Relaxed surfaces of MnNBr (Pmmn)

Miller indices refer to the conventional cell with roughly a = 3.2 Å, b = 3.8 Å, c = 8.1 Å. A slab's termination, or an adsorbate's site, needn't be the most stable one. Unless it was free, the lattice is the bulk crystal's, which may come from another functional.

A (001) slab (4 Br, 4 Mn and 4 N atoms, net moment 12 μB), relaxed in r2SCAN+rVV10:
12
Lattice="3.1886 0 0 0 3.8077 0 0 0 27.8132" pbc="T T F"
Br 2.391 0.952 7.133
Mn 0.797 0.952 9.023
N 0.797 2.856 9.39
N 2.391 0.952 10.2
Mn 2.391 2.856 10.567
Br 0.797 2.856 12.457
Br 2.391 0.952 15.356
Mn 0.797 0.952 17.246
N 0.797 2.856 17.614
N 2.391 0.952 18.423
Mn 2.391 2.856 18.791
Br 0.797 2.856 20.68
